Relaxed structures from a DFT study of Pb on Si's site in Si3N4 (P63/m)

They can include metastable forms and reference structures, such as a clean host or a free molecule. Learned potentials proposed many of the starting structures, and made any amorphous part.

A periodic cell (N96PbSi71, charge -2), relaxed in HSE06:
168
Lattice="0 -13.173 0 11.4082 -6.5865 0 -3.8027 6.5865 11.6245" pbc="T T T"
N 8.614 -15.294 0.734
Si 5.411 -14.676 0.714
Si 2.402 -14.269 0.729
Si 10.027 -14.331 0.728
N 5.222 -12.943 0.731
N 8.988 -11.266 0.724
N 1.408 -11.162 0.741
Si -0.201 -10.502 0.715
Si 7.428 -10.54 0.737
N 0.012 -8.775 0.731
N 4.871 -8.787 0.736
Si 1.598 -8.101 0.721
Si 9.245 -8.096 0.735
Si 6.354 -7.811 0.726
N 1.44 -6.355 0.719
N 9.056 -6.39 0.735
N 1.016 -2.142 0.734
N 3.789 -2.097 0.737
N 7.701 -8.861 0.8
Si 3.544 -3.788 0.781
N 5.006 -4.587 0.854
Si 5.98 -5.059 2.119
N 10.391 -17.573 2.173
Si 7.816 -15.847 2.159
N 6.234 -15.122 2.178
N 10.034 -13.376 2.187
N 2.381 -13.347 2.195
Si 5.189 -12.011 2.186
Si 9.821 -11.662 2.182
Si 2.223 -11.624 2.192
N 3.817 -10.962 2.194
N 6.601 -11.01 2.19
Si 4.036 -9.248 2.181
N 2.45 -8.532 2.175
N 10.064 -8.548 2.2
N 6.233 -6.806 2.16
Si 1.371 -5.407 2.184
Si 8.97 -5.421 2.157
N -0.014 -4.381 2.176
N 7.589 -4.384 2.196
N 2.681 -4.3 2.22
Si 0.23 -2.667 2.19
N 8.629 -15.34 3.625
Si 5.401 -14.685 3.626
Si 10.034 -14.327 3.63
N 5.21 -12.959 3.638
N 1.383 -11.18 3.638
N 8.982 -11.201 3.63
Si -0.21 -10.491 3.622
Si 7.401 -10.487 3.637
N 0.012 -8.773 3.632
N 4.836 -8.75 3.638
N 7.618 -8.775 3.65
Si 1.603 -8.096 3.63
Si 9.209 -8.091 3.634
Si 6.24 -7.723 3.622
N 1.419 -6.369 3.63
N 9.021 -6.369 3.63
N 5.169 -4.638 3.643
Si 3.598 -3.906 3.635
N 1.027 -2.154 3.644
N 3.811 -2.185 3.635
Si 2.434 -1.141 3.639
Si 5.182 -12.01 5.093
Si 2.21 -11.641 5.097
N 3.805 -10.965 5.081
N 6.59 -10.99 5.088
Si 4.024 -9.252 5.09
N 2.44 -8.539 5.084
N -1.4 -6.78 5.08
N 6.213 -6.788 5.087
Si 1.389 -5.418 5.084
Si 8.99 -5.419 5.077
Si -1.584 -5.055 5.08
Si 6.015 -5.063 5.078
N 0.007 -4.377 5.078
N 2.787 -4.399 5.095
N 7.608 -4.381 5.096
Si 0.222 -2.658 5.09
Si 7.822 -2.666 5.075
N -1.364 -1.956 5.092
N 6.238 -1.958 5.079
N 2.408 -0.194 5.089
N -1.018 2.19 5.072
N 8.63 -15.329 6.523
N 5.218 -12.956 6.541
N 1.365 -11.219 6.532
N 8.988 -11.181 6.527
Si -0.208 -10.492 6.532
Si 7.393 -10.49 6.545
N 0.008 -8.769 6.527
N 4.828 -8.755 6.541
N 7.619 -8.776 6.541
Si 1.598 -8.099 6.54
Si 9.207 -8.094 6.543
Si -1.373 -7.73 6.533
Si 6.234 -7.741 6.535
N 1.405 -6.372 6.533
N 9.027 -6.369 6.537
N 5.181 -4.62 6.54
Si 3.603 -3.902 6.539
N 1.033 -2.16 6.539
N 3.815 -2.188 6.525
Si 5.407 -1.506 6.536
Si 2.44 -1.134 6.551
N -1.121 2.288 7.948
Si 5.167 -12.008 8.013
N 3.786 -10.97 7.976
N 6.588 -10.988 7.993
Si 4.014 -9.26 8.007
N 2.432 -8.535 7.988
N -1.424 -6.76 7.974
N 6.234 -6.791 7.981
Si 1.388 -5.423 7.986
Si 6.019 -5.077 7.986
Si -1.58 -5.037 7.978
N 0.014 -4.375 7.971
N 2.799 -4.423 7.985
N 7.592 -4.381 7.998
Si 0.233 -2.66 7.993
Si 7.835 -2.669 7.978
N 6.261 -1.961 7.971
N -1.354 -1.947 7.997
N 2.43 -0.218 8.014
Si -2.432 1.18 7.983
Si 2.177 1.529 8.054
N 1.203 2 9.32
N 7.617 -8.775 9.44
N -0.014 -8.683 9.428
N 4.812 -8.708 9.433
Si -1.402 -7.683 9.441
Si 6.225 -7.745 9.44
N 1.418 -6.357 9.439
N 5.186 -4.68 9.446
N -2.395 -4.576 9.426
Si 3.626 -3.954 9.437
N 3.899 -2.274 9.373
N 1.068 -2.201 9.438
Si 5.442 -1.51 9.436
Si 2.552 -1.224 9.447
N 5.253 0.196 9.436
Si -0.259 2.798 9.388
N -2.786 4.444 9.435
Si 7.404 -10.501 9.453
Si 1.608 -8.089 9.453
Si -2.205 -1.514 9.451
N -2.362 0.231 9.45
Si 5.133 -11.982 10.897
N 6.674 -11.058 10.896
N 3.905 -10.932 10.898
Si 4.007 -9.321 10.896
N 2.443 -8.501 10.895
N 6.246 -6.8 10.896
N -1.451 -6.745 10.897
Si 1.4 -5.427 10.898
Si 6.025 -5.093 10.897
Si -1.589 -5.023 10.897
N 0.018 -4.391 10.896
N 2.808 -4.416 10.899
N 7.591 -4.373 10.898
Si 0.252 -2.689 10.899
Si 7.835 -2.66 10.897
N -1.369 -2.008 10.898
N 6.256 -1.968 10.898
N 2.655 -0.416 10.899
Pb 0.62 0.457 10.898
Si -2.429 1.208 10.896
N -1.122 2.375 10.897
